Relaxed structures: Pbcn W2C(010) on I-42d CaGeN2(100)

3 cells of W2C(010) on 2 of CaGeN2(100), with [001] along [010]; the film is strained by +4.6% and +0.1% in the plane and −2.1% along its normal. The learned potential PET-MAD placed the film on the substrate, for up to three pairs of terminations. DFT then relaxed up to 6 Å on each side of the interface, with the rest of the substrate held and the rest of the film rigid, and the same atoms of each slab alone.

The interface (24 C, 28 Ca, 28 Ge, 56 N and 48 W atoms), relaxed in r2SCAN+rVV10:
184
Lattice="5.4352 0 0 0 14.1338 0 0 0 44.8" pbc="T T F"
N 1.869 6.686 7.084
N 1.869 13.753 7.084
N 2.942 0.117 7.322
N 2.942 7.184 7.322
Ca 5.25 0.204 8.369
Ca 5.25 7.271 8.369
Ge 2.548 1.911 8.521
Ge 0.013 3.68 8.485
Ca 2.712 4.976 8.546
Ge 2.548 8.978 8.521
Ge 0.013 10.747 8.485
Ca 2.712 12.043 8.546
N 4.143 2.555 9.293
N 4.143 9.622 9.293
N 1.76 0.923 9.882
N 1.76 7.99 9.882
N 0.962 4.194 10.042
N 0.962 11.261 10.042
N 4.093 6.134 10.232
N 4.093 13.201 10.232
Ca 0.062 1.825 11.203
Ge 0.029 5.295 11.236
Ge 2.738 7.062 11.186
Ca 0.062 8.891 11.203
Ge 0.029 12.361 11.236
Ge 2.738 14.129 11.186
Ca 2.798 3.397 11.315
Ca 2.798 10.464 11.315
N 1.376 6.212 12.137
N 1.376 13.279 12.137
N 3.657 0.936 12.526
N 3.657 8.003 12.526
N 4.518 4.46 12.606
N 4.518 11.527 12.606
N 1.359 2.65 13.012
N 1.359 9.717 13.012
Ca 0 0 13.941
Ge 2.718 1.767 13.941
Ge 0 3.533 13.941
Ca 2.718 5.3 13.941
Ca 0 7.067 13.941
Ge 2.718 8.834 13.941
Ge 0 10.6 13.941
Ca 2.718 12.367 13.941
N 4.076 2.65 14.869
N 4.076 9.717 14.869
N 1.789 0.883 15.299
N 0.928 4.417 15.299
N 1.789 7.95 15.299
N 0.928 11.484 15.299
N 4.076 6.184 15.73
N 4.076 13.25 15.73
Ge 2.718 0 16.658
Ca 0 1.767 16.658
Ca 2.718 3.533 16.658
Ge 0 5.3 16.658
Ge 2.718 7.067 16.658
Ca 0 8.834 16.658
Ca 2.718 10.6 16.658
Ge 0 12.367 16.658
N 1.359 6.184 17.587
N 1.359 13.25 17.587
N 3.646 0.883 18.017
N 4.507 4.417 18.017
N 3.646 7.95 18.017
N 4.507 11.484 18.017
N 1.359 2.65 18.447
N 1.359 9.717 18.447
Ca 0 0 19.376
Ge 2.718 1.767 19.376
Ge 0 3.533 19.376
Ca 2.718 5.3 19.376
Ca 0 7.067 19.376
Ge 2.718 8.834 19.376
Ge 0 10.6 19.376
Ca 2.718 12.367 19.376
N 4.076 2.65 20.304
N 4.076 9.717 20.304
N 1.832 0.771 20.678
N 1.819 7.881 20.711
N 0.954 4.325 20.78
N 0.985 11.379 20.757
N 4.128 6.109 21.175
N 4.154 13.102 21.163
Ca 0.169 2.034 21.976
Ge 2.845 14.106 22.03
Ca 2.844 3.757 22.146
Ge 0.097 5.315 22.129
Ge 2.807 7.084 22.084
Ca 0.094 9.074 22.059
Ca 2.825 10.666 22.132
Ge 0.116 12.311 22.128
N 1.537 6.098 23.026
N 1.576 13.121 23.009
N 3.825 1.028 23.194
N 3.762 8.077 23.34
N 4.684 11.267 23.437
N 4.585 4.549 23.554
N 1.481 2.789 23.953
N 1.474 9.593 23.957
Ca 0.459 0.373 24.558
Ge 3.12 1.971 24.633
Ca 0.08 7.175 24.577
Ge 2.934 8.867 24.822
Ge 5.342 3.453 24.928
Ge 0.281 10.659 24.908
Ca 2.991 12.337 24.893
Ca 2.704 5.236 25.034
N 2.421 0.845 25.945
N 1.943 7.44 25.952
N 4.907 13.103 25.978
N 4.532 6.247 26.581
C 2.529 8.042 27.129
C 2.866 3.404 27.197
W 4.135 9.475 27.247
W 0.523 11.842 27.154
W 1.452 1.952 27.339
C 2.307 12.74 27.301
W 4.542 4.456 27.42
W 3.91 13.961 27.385
W 0.827 6.779 27.517
C 5.213 8.279 28.549
W 3.6 6.877 28.595
C 0.083 3.204 28.682
W 1.8 4.544 28.732
W 1.644 9.265 28.713
W 3.402 11.555 28.716
W 3.648 2.148 28.815
C 5.174 12.824 28.764
W 1.537 13.961 28.912
W 4.494 4.507 30.234
C 2.684 5.749 30.202
W 4.336 9.188 30.244
C 2.534 10.403 30.243
W 0.712 11.579 30.229
C 2.631 1.022 30.333
W 0.891 2.229 30.312
W 0.862 6.988 30.253
W 4.368 13.926 30.313
C 5.338 1.018 31.729
W 3.573 2.241 31.742
W 1.72 4.522 31.68
C 5.36 5.729 31.697
W 3.582 6.944 31.682
W 1.642 9.209 31.725
C 5.273 10.417 31.71
W 3.47 11.622 31.699
W 1.657 13.909 31.736
C 2.611 3.366 33.241
C 2.611 8.077 33.241
C 2.611 12.788 33.241
W 0.819 2.145 33.264
W 4.406 4.584 33.26
W 0.819 6.856 33.264
W 4.406 9.295 33.26
W 0.819 11.567 33.264
W 4.406 14.006 33.26
W 3.516 2.137 34.676
C 5.331 3.367 34.702
W 1.707 4.596 34.676
W 3.516 6.848 34.676
C 5.331 8.078 34.702
W 1.707 9.307 34.676
W 3.516 11.559 34.676
C 5.331 12.789 34.702
W 1.707 14.018 34.676
C 2.615 1.009 36.242
C 2.615 5.72 36.242
C 2.615 10.431 36.242
W 0.846 2.308 36.279
W 4.388 4.428 36.275
W 0.846 7.02 36.279
W 4.388 9.139 36.275
W 0.846 11.731 36.279
W 4.388 13.85 36.275
W 3.724 2.232 37.443
W 1.51 4.503 37.446
W 3.724 6.944 37.443
W 1.51 9.214 37.446
W 3.724 11.655 37.443
W 1.51 13.925 37.446
C 5.332 1.011 37.749
C 5.332 5.722 37.749
C 5.332 10.433 37.749

The slab of I-42d CaGeN2(100) alone (28 Ca, 28 Ge and 56 N atoms), relaxed in r2SCAN+rVV10:
112
Lattice="5.4352 0 0 0 14.1338 0 0 0 33.6" pbc="T T F"
N 1.869 6.686 6.545
N 1.869 13.753 6.545
N 2.942 0.117 6.783
N 2.942 7.184 6.783
Ca 5.25 0.204 7.83
Ca 5.25 7.271 7.83
Ge 0.013 3.68 7.946
Ge 0.013 10.747 7.946
Ge 2.548 1.911 7.982
Ca 2.712 4.976 8.007
Ge 2.548 8.978 7.982
Ca 2.712 12.043 8.007
N 4.143 2.555 8.754
N 4.143 9.622 8.754
N 1.76 0.923 9.343
N 1.76 7.99 9.343
N 0.962 4.194 9.502
N 0.962 11.261 9.502
N 4.093 6.134 9.692
N 4.093 13.201 9.692
Ge 2.738 7.062 10.646
Ge 2.738 14.129 10.646
Ca 0.062 1.825 10.664
Ge 0.029 5.295 10.697
Ca 0.062 8.891 10.664
Ge 0.029 12.361 10.697
Ca 2.798 3.397 10.776
Ca 2.798 10.464 10.776
N 1.376 6.212 11.598
N 1.376 13.279 11.598
N 3.657 0.936 11.987
N 3.657 8.003 11.987
N 4.518 4.46 12.067
N 4.518 11.527 12.067
N 1.359 2.65 12.473
N 1.359 9.717 12.473
Ca 0 0 13.401
Ge 2.718 1.767 13.401
Ge 0 3.533 13.401
Ca 2.718 5.3 13.401
Ca 0 7.067 13.401
Ge 2.718 8.834 13.401
Ge 0 10.6 13.401
Ca 2.718 12.367 13.401
N 4.076 2.65 14.33
N 4.076 9.717 14.33
N 1.789 0.883 14.76
N 0.928 4.417 14.76
N 1.789 7.95 14.76
N 0.928 11.484 14.76
N 4.076 6.184 15.19
N 4.076 13.25 15.19
Ge 2.718 0 16.119
Ca 0 1.767 16.119
Ca 2.718 3.533 16.119
Ge 0 5.3 16.119
Ge 2.718 7.067 16.119
Ca 0 8.834 16.119
Ca 2.718 10.6 16.119
Ge 0 12.367 16.119
N 1.359 6.184 17.047
N 1.359 13.25 17.047
N 3.646 0.883 17.478
N 4.507 4.417 17.478
N 3.646 7.95 17.478
N 4.507 11.484 17.478
N 1.359 2.65 17.908
N 1.359 9.717 17.908
Ca 0 0 18.837
Ge 2.718 1.767 18.837
Ge 0 3.533 18.837
Ca 2.718 5.3 18.837
Ca 0 7.067 18.837
Ge 2.718 8.834 18.837
Ge 0 10.6 18.837
Ca 2.718 12.367 18.837
N 4.076 2.65 19.765
N 4.076 9.717 19.765
N 1.789 0.905 20.235
N 0.93 4.424 20.188
N 1.774 7.999 20.222
N 0.937 11.476 20.198
N 4.059 6.185 20.565
N 4.097 13.289 20.663
Ca 2.671 3.362 21.507
Ge 5.401 5.315 21.514
Ge 2.722 7.057 21.526
Ca 2.681 10.409 21.532
Ge 2.731 0.01 21.613
Ca 5.41 1.891 21.555
Ca 5.427 9.021 21.55
Ge 5.432 12.347 21.572
N 1.334 6.186 22.496
N 1.39 13.187 22.563
N 4.431 4.306 22.74
N 4.507 11.218 22.739
N 3.659 1.09 22.842
N 3.725 7.967 22.796
N 1.3 2.709 23.484
N 1.374 9.567 23.556
Ca 2.723 5.205 24.145
Ca 0.144 7.428 24.186
Ca 0.275 0.23 24.329
Ge 2.88 1.978 24.312
Ge 5.379 3.77 24.287
Ca 2.653 11.802 24.305
Ge 2.877 8.628 24.384
Ge 5.367 10.626 24.35
N 2.545 14.063 25.311
N 3.627 13.639 25.567
N 2.54 5.198 26.72
N 2.437 5.213 27.814

The strained slab of Pbcn W2C(010) alone (24 C and 48 W atoms), relaxed in r2SCAN+rVV10:
72
Lattice="5.4352 0 0 0 14.1338 0 0 0 24" pbc="T T F"
C 2.579 3.378 6.729
C 2.579 8.089 6.729
C 2.579 12.801 6.729
W 0.969 2.132 7.03
W 4.19 4.624 7.03
W 0.969 6.843 7.03
W 4.19 9.335 7.03
W 0.969 11.555 7.03
W 4.19 14.047 7.03
W 3.515 2.096 8.188
C 5.297 3.378 8.182
W 1.644 4.659 8.189
W 3.515 6.808 8.188
C 5.297 8.09 8.182
W 1.644 9.371 8.189
W 3.515 11.519 8.188
C 5.297 12.801 8.182
W 1.644 14.082 8.189
C 2.579 1.023 9.749
C 2.579 5.734 9.749
C 2.579 10.445 9.749
W 0.729 2.278 9.798
W 4.428 4.478 9.798
W 0.729 6.989 9.798
W 4.428 9.189 9.798
W 0.729 11.701 9.798
W 4.428 13.901 9.798
C 5.297 1.023 11.236
W 3.492 2.237 11.213
W 1.666 4.519 11.213
C 5.297 5.734 11.236
W 3.492 6.948 11.213
W 1.666 9.23 11.213
C 5.297 10.445 11.236
W 3.492 11.66 11.213
W 1.666 13.942 11.213
W 0.786 2.158 12.774
C 2.578 3.378 12.751
W 4.372 4.596 12.77
W 0.786 6.869 12.774
C 2.578 8.09 12.751
W 4.372 9.307 12.77
W 0.786 11.58 12.774
C 2.578 12.801 12.751
W 4.372 14.019 12.77
W 3.483 2.149 14.186
C 5.298 3.379 14.212
W 1.674 4.608 14.186
W 3.483 6.86 14.186
C 5.298 8.09 14.212
W 1.674 9.32 14.186
W 3.483 11.572 14.186
C 5.298 12.802 14.212
W 1.674 14.031 14.186
C 2.582 1.021 15.752
W 0.813 2.321 15.789
W 4.355 4.44 15.785
C 2.582 5.733 15.752
W 0.813 7.032 15.789
W 4.355 9.152 15.785
C 2.582 10.444 15.752
W 0.813 11.743 15.789
W 4.355 13.863 15.785
W 3.691 2.245 16.953
W 1.476 4.515 16.956
W 3.691 6.956 16.953
W 1.476 9.227 16.956
W 3.691 11.667 16.953
W 1.476 13.938 16.956
C 5.298 1.023 17.259
C 5.298 5.734 17.259
C 5.298 10.446 17.259

The interface (24 C, 28 Ca, 28 Ge, 56 N and 48 W atoms), relaxed in r2SCAN+rVV10:
184
Lattice="5.4352 0 0 0 14.1338 0 0 0 44.8" pbc="T T F"
N 1.869 6.686 7.072
N 1.869 13.753 7.072
N 2.942 0.117 7.309
N 2.942 7.184 7.309
Ca 5.25 0.204 8.357
Ca 5.25 7.271 8.357
Ge 2.548 1.911 8.509
Ge 0.013 3.68 8.473
Ca 2.712 4.976 8.534
Ge 2.548 8.978 8.509
Ge 0.013 10.747 8.473
Ca 2.712 12.043 8.534
N 4.143 2.555 9.281
N 4.143 9.622 9.281
N 1.76 0.923 9.87
N 1.76 7.99 9.87
N 0.962 4.194 10.029
N 0.962 11.261 10.029
N 4.093 6.134 10.219
N 4.093 13.201 10.219
Ca 0.062 1.825 11.19
Ge 0.029 5.295 11.223
Ge 2.738 7.062 11.173
Ca 0.062 8.891 11.19
Ge 0.029 12.361 11.223
Ge 2.738 14.129 11.173
Ca 2.798 3.397 11.302
Ca 2.798 10.464 11.302
N 1.376 6.212 12.124
N 1.376 13.279 12.124
N 3.657 0.936 12.514
N 3.657 8.003 12.514
N 4.518 4.46 12.594
N 4.518 11.527 12.594
N 1.359 2.65 13
N 1.359 9.717 13
Ca 0 0 13.928
Ge 2.718 1.767 13.928
Ge 0 3.533 13.928
Ca 2.718 5.3 13.928
Ca 0 7.067 13.928
Ge 2.718 8.834 13.928
Ge 0 10.6 13.928
Ca 2.718 12.367 13.928
N 4.076 2.65 14.857
N 4.076 9.717 14.857
N 1.789 0.883 15.287
N 0.928 4.417 15.287
N 1.789 7.95 15.287
N 0.928 11.484 15.287
N 4.076 6.184 15.717
N 4.076 13.25 15.717
Ge 2.718 0 16.646
Ca 0 1.767 16.646
Ca 2.718 3.533 16.646
Ge 0 5.3 16.646
Ge 2.718 7.067 16.646
Ca 0 8.834 16.646
Ca 2.718 10.6 16.646
Ge 0 12.367 16.646
N 1.359 6.184 17.574
N 1.359 13.25 17.574
N 3.646 0.883 18.005
N 4.507 4.417 18.005
N 3.646 7.95 18.005
N 4.507 11.484 18.005
N 1.359 2.65 18.435
N 1.359 9.717 18.435
Ca 0 0 19.363
Ge 2.718 1.767 19.363
Ge 0 3.533 19.363
Ca 2.718 5.3 19.363
Ca 0 7.067 19.363
Ge 2.718 8.834 19.363
Ge 0 10.6 19.363
Ca 2.718 12.367 19.363
N 4.076 2.65 20.292
N 4.076 9.717 20.292
N 1.813 0.822 20.688
N 1.861 7.806 20.68
N 0.964 11.423 20.717
N 0.979 4.29 20.775
N 4.175 6.027 21.186
N 4.13 13.158 21.167
Ge 2.816 0.029 22.041
Ca 0.118 2.101 22.027
Ca 0.145 9.034 21.968
Ca 2.849 3.635 22.131
Ge 2.868 7.021 22.075
Ca 2.85 10.847 22.058
Ge 0.111 12.345 22.098
Ge 0.129 5.239 22.171
N 1.552 13.158 22.971
N 1.609 6.016 23.052
N 3.734 1.073 23.277
N 3.881 7.988 23.303
N 4.677 4.208 23.493
N 4.648 11.435 23.463
N 1.541 9.776 23.733
N 1.52 2.684 24.01
Ca 0.16 0.26 24.414
Ca 0.518 7.373 24.645
Ge 3.121 9.126 24.571
Ge 2.931 1.795 24.816
Ge 0.072 10.409 24.818
Ca 2.701 12.337 24.923
Ge 0.198 3.526 25.026
Ca 2.921 4.985 24.976
N 1.967 0.386 25.925
N 4.694 6.186 26.133
N 2.253 8.335 26.062
N 4.747 13.037 26.06
C 2.456 1.005 27.128
W 4.202 2.228 27.148
W 0.293 4.996 27.186
C 2.07 5.899 27.227
W 3.5 7.306 27.15
W 0.923 9.663 27.249
C 2.605 10.837 27.197
W 0.488 0.186 27.339
W 4.379 11.815 27.416
C 5.112 8.326 28.498
C 4.98 3.571 28.587
W 1.393 2.389 28.704
W 3.183 4.835 28.781
W 3.369 9.55 28.842
W 1.519 11.857 28.818
C 5.133 13.086 28.838
W 3.318 0.133 28.857
W 1.352 7.1 28.904
W 4.138 7.102 30.104
W 0.573 9.568 30.135
W 0.622 0.164 30.236
W 4.104 2.424 30.158
C 2.315 3.619 30.188
W 0.485 4.793 30.163
C 2.352 8.348 30.254
W 4.166 11.864 30.271
C 2.39 13.065 30.289
C 5.066 1.308 31.738
W 1.423 2.486 31.709
W 3.269 4.781 31.71
C 5.047 5.979 31.713
W 1.369 7.192 31.748
W 3.317 9.461 31.743
C 5.096 10.666 31.737
W 1.437 11.887 31.73
W 3.315 0.08 31.78
W 0.568 0.059 33.206
C 2.351 1.272 33.187
W 4.135 2.485 33.203
W 0.568 4.771 33.206
C 2.351 5.983 33.187
W 4.135 7.196 33.203
W 0.568 9.482 33.206
C 2.351 10.694 33.187
W 4.135 11.907 33.203
W 3.276 0.122 34.7
W 1.427 2.42 34.697
C 5.068 3.626 34.691
W 3.276 4.833 34.7
W 1.427 7.131 34.697
C 5.068 8.337 34.691
W 3.276 9.544 34.7
W 1.427 11.843 34.697
C 5.068 13.048 34.691
W 0.578 0.075 36.193
W 4.128 2.464 36.196
C 2.351 3.625 36.209
W 0.578 4.786 36.193
W 4.128 7.175 36.196
C 2.351 8.337 36.209
W 0.578 9.498 36.193
W 4.128 11.887 36.196
C 2.351 13.048 36.209
W 3.322 0.319 37.483
W 1.386 2.223 37.481
W 3.322 5.03 37.483
W 1.386 6.935 37.481
W 3.322 9.741 37.483
W 1.386 11.646 37.481
C 5.072 1.27 37.764
C 5.072 5.981 37.764
C 5.072 10.692 37.764

The strained slab of Pbcn W2C(010) alone (24 C and 48 W atoms), relaxed in r2SCAN+rVV10:
72
Lattice="5.4352 0 0 0 14.1338 0 0 0 24" pbc="T T F"
C 2.394 1.213 6.659
C 2.394 5.924 6.659
C 2.394 10.636 6.659
W 0.604 0.312 6.909
W 4.184 2.114 6.91
W 0.603 5.023 6.909
W 4.184 6.825 6.91
W 0.604 9.735 6.909
W 4.184 11.537 6.91
C 5.112 3.569 8.183
C 5.112 8.28 8.182
C 5.112 12.992 8.183
W 3.366 0.075 8.301
W 1.421 2.351 8.301
W 3.366 4.786 8.301
W 1.421 7.062 8.301
W 3.366 9.498 8.301
W 1.422 11.774 8.301
W 0.601 0.05 9.746
W 4.187 2.377 9.747
C 2.394 3.569 9.742
W 0.6 4.761 9.746
W 4.187 7.088 9.747
C 2.394 8.28 9.742
W 0.6 9.472 9.747
W 4.187 11.799 9.747
C 2.394 12.992 9.742
W 1.459 2.415 11.25
W 1.459 7.126 11.249
W 1.459 11.838 11.25
W 3.329 0.012 11.25
C 5.112 1.213 11.271
W 3.329 4.723 11.25
C 5.112 5.924 11.271
W 3.329 9.435 11.25
C 5.112 10.635 11.271
W 0.61 0.001 12.736
C 2.393 1.213 12.717
W 4.178 2.426 12.734
W 0.61 4.712 12.736
C 2.393 5.925 12.717
W 4.178 7.137 12.734
W 0.61 9.423 12.736
C 2.393 10.636 12.717
W 4.178 11.849 12.734
W 3.318 0.064 14.23
W 1.469 2.362 14.227
C 5.111 3.567 14.221
W 3.318 4.775 14.23
W 1.469 7.073 14.227
C 5.111 8.279 14.221
W 3.318 9.486 14.23
W 1.469 11.784 14.227
C 5.111 12.99 14.221
W 0.62 0.017 15.723
W 4.17 2.406 15.726
C 2.394 3.567 15.739
W 0.62 4.728 15.723
W 4.17 7.117 15.726
C 2.394 8.278 15.739
W 0.62 9.439 15.723
W 4.17 11.828 15.726
C 2.394 12.99 15.739
W 3.364 0.26 17.014
W 1.428 2.165 17.012
W 3.364 4.971 17.014
W 1.428 6.876 17.012
W 3.364 9.683 17.014
W 1.428 11.588 17.012
C 5.114 1.211 17.295
C 5.114 5.923 17.295
C 5.114 10.634 17.295

The interface (24 C, 28 Ca, 28 Ge, 56 N and 48 W atoms), relaxed in r2SCAN+rVV10:
184
Lattice="5.4352 0 0 0 14.1338 0 0 0 44.8" pbc="T T F"
N 3.27 0.065 7.261
N 1.674 2.83 7.28
N 3.27 7.132 7.261
N 1.674 9.897 7.28
Ca 2.936 5.045 7.997
Ca 2.936 12.112 7.997
Ca 5.422 0.143 8.063
Ge 2.791 1.562 8.097
Ca 5.422 7.21 8.063
Ge 2.791 8.629 8.097
Ge 0.416 3.284 8.437
Ge 0.416 10.351 8.437
N 4.254 2.614 8.92
N 4.254 9.681 8.92
N 0.994 4.641 9.48
N 0.994 11.708 9.48
N 1.845 1.238 9.715
N 1.845 8.305 9.715
N 4.075 6.224 9.965
N 4.075 13.291 9.965
Ca 2.703 3.447 10.827
Ca 2.703 10.514 10.827
Ge 2.692 0.031 10.884
Ge 5.404 5.347 10.907
Ge 2.692 7.098 10.884
Ge 5.404 12.414 10.907
Ca 5.397 1.644 11.003
Ca 5.397 8.711 11.003
N 1.315 6.245 11.82
N 1.315 13.311 11.82
N 4.502 4.351 12.207
N 4.502 11.418 12.207
N 3.622 0.808 12.314
N 3.622 7.875 12.314
N 1.359 2.65 12.687
N 1.359 9.717 12.687
Ca 0 0 13.616
Ge 2.718 1.767 13.616
Ge 0 3.533 13.616
Ca 2.718 5.3 13.616
Ca 0 7.067 13.616
Ge 2.718 8.834 13.616
Ge 0 10.6 13.616
Ca 2.718 12.367 13.616
N 4.076 2.65 14.544
N 4.076 9.717 14.544
N 1.789 0.883 14.974
N 0.928 4.417 14.974
N 1.789 7.95 14.974
N 0.928 11.484 14.974
N 4.076 6.184 15.405
N 4.076 13.25 15.405
Ge 2.718 0 16.333
Ca 0 1.767 16.333
Ca 2.718 3.533 16.333
Ge 0 5.3 16.333
Ge 2.718 7.067 16.333
Ca 0 8.834 16.333
Ca 2.718 10.6 16.333
Ge 0 12.367 16.333
N 1.359 6.184 17.262
N 1.359 13.25 17.262
N 3.646 0.883 17.692
N 4.507 4.417 17.692
N 3.646 7.95 17.692
N 4.507 11.484 17.692
N 1.359 2.65 18.122
N 1.359 9.717 18.122
Ca 0 0 19.051
Ge 2.718 1.767 19.051
Ge 0 3.533 19.051
Ca 2.718 5.3 19.051
Ca 0 7.067 19.051
Ge 2.718 8.834 19.051
Ge 0 10.6 19.051
Ca 2.718 12.367 19.051
N 4.076 2.65 19.98
N 4.076 9.717 19.98
N 1.774 0.888 20.374
N 0.932 4.417 20.43
N 0.948 11.488 20.376
N 1.802 7.971 20.481
N 4.073 13.269 20.73
N 4.094 6.161 20.943
Ca 0.001 1.736 21.724
Ca 2.642 10.403 21.738
Ge 5.399 12.376 21.684
Ge 2.695 14.081 21.667
Ca 2.739 3.557 21.766
Ca 5.37 8.948 21.818
Ge 0.043 5.275 21.855
Ge 2.734 7.066 21.863
N 1.291 13.289 22.637
N 1.451 6.077 22.821
N 4.469 11.321 22.858
N 3.703 0.757 22.994
N 3.655 8.11 23.148
N 4.604 4.309 23.207
N 1.32 2.431 23.576
N 1.117 9.52 23.781
Ge 2.756 1.569 24.313
Ca 2.753 12.431 24.283
Ge 2.71 8.937 24.513
Ge 5.425 10.945 24.452
Ca 0.075 0.337 24.556
Ca 2.83 4.948 24.612
Ca 0.15 7.203 24.628
Ge 0.124 3.47 24.656
N 4.004 2.515 25.279
N 3.621 10.409 25.263
N 2.388 0.249 25.643
N 2.328 7.572 25.79
C 4.939 5.298 26.901
C 5.208 0.382 27.04
W 3.611 1.611 27.129
C 5.345 9.712 27.113
W 1.104 4.037 27.216
W 3.681 10.923 27.204
W 1.462 13.454 27.216
W 3.348 6.435 27.293
W 1.478 8.558 27.371
C 2.494 0.454 28.514
W 0.651 1.742 28.495
W 4.149 3.899 28.489
C 2.363 5.126 28.5
C 2.485 9.902 28.542
W 0.703 11.105 28.538
W 0.558 6.385 28.57
W 4.274 8.641 28.628
W 4.313 13.292 28.559
C 5.148 2.819 30.048
W 3.363 1.572 30.073
W 1.538 4.037 30.123
W 3.321 6.249 30.126
C 5.164 7.492 30.124
W 3.381 10.979 30.143
C 5.209 12.196 30.088
W 1.571 13.461 30.105
W 1.573 8.748 30.158
W 0.631 1.586 31.521
C 2.446 2.784 31.541
W 4.237 4 31.538
W 0.658 6.275 31.539
W 0.673 10.999 31.548
C 2.463 12.227 31.549
W 4.277 13.444 31.516
C 2.454 7.484 31.566
W 4.239 8.718 31.559
C 5.175 0.435 33.074
W 3.382 1.656 33.097
W 1.534 3.928 33.094
C 5.175 5.146 33.074
W 3.382 6.367 33.097
W 1.534 8.639 33.094
C 5.175 9.857 33.074
W 3.382 11.078 33.097
W 1.534 13.351 33.094
C 2.459 0.434 34.535
W 0.645 1.664 34.509
W 4.271 3.916 34.509
C 2.459 5.145 34.535
W 0.645 6.375 34.509
W 4.271 8.627 34.509
C 2.459 9.857 34.535
W 0.645 11.086 34.509
W 4.271 13.339 34.509
W 3.409 1.492 36.113
C 5.178 2.792 36.075
W 1.516 4.084 36.109
W 3.409 6.203 36.113
C 5.178 7.503 36.075
W 1.516 8.795 36.109
W 3.409 10.915 36.113
C 5.178 12.214 36.075
W 1.516 13.507 36.109
W 0.852 1.568 37.276
W 4.073 4.009 37.28
W 0.852 6.279 37.276
W 4.073 8.72 37.28
W 0.852 10.991 37.276
W 4.073 13.431 37.28
C 2.46 2.79 37.582
C 2.46 7.501 37.582
C 2.46 12.212 37.582
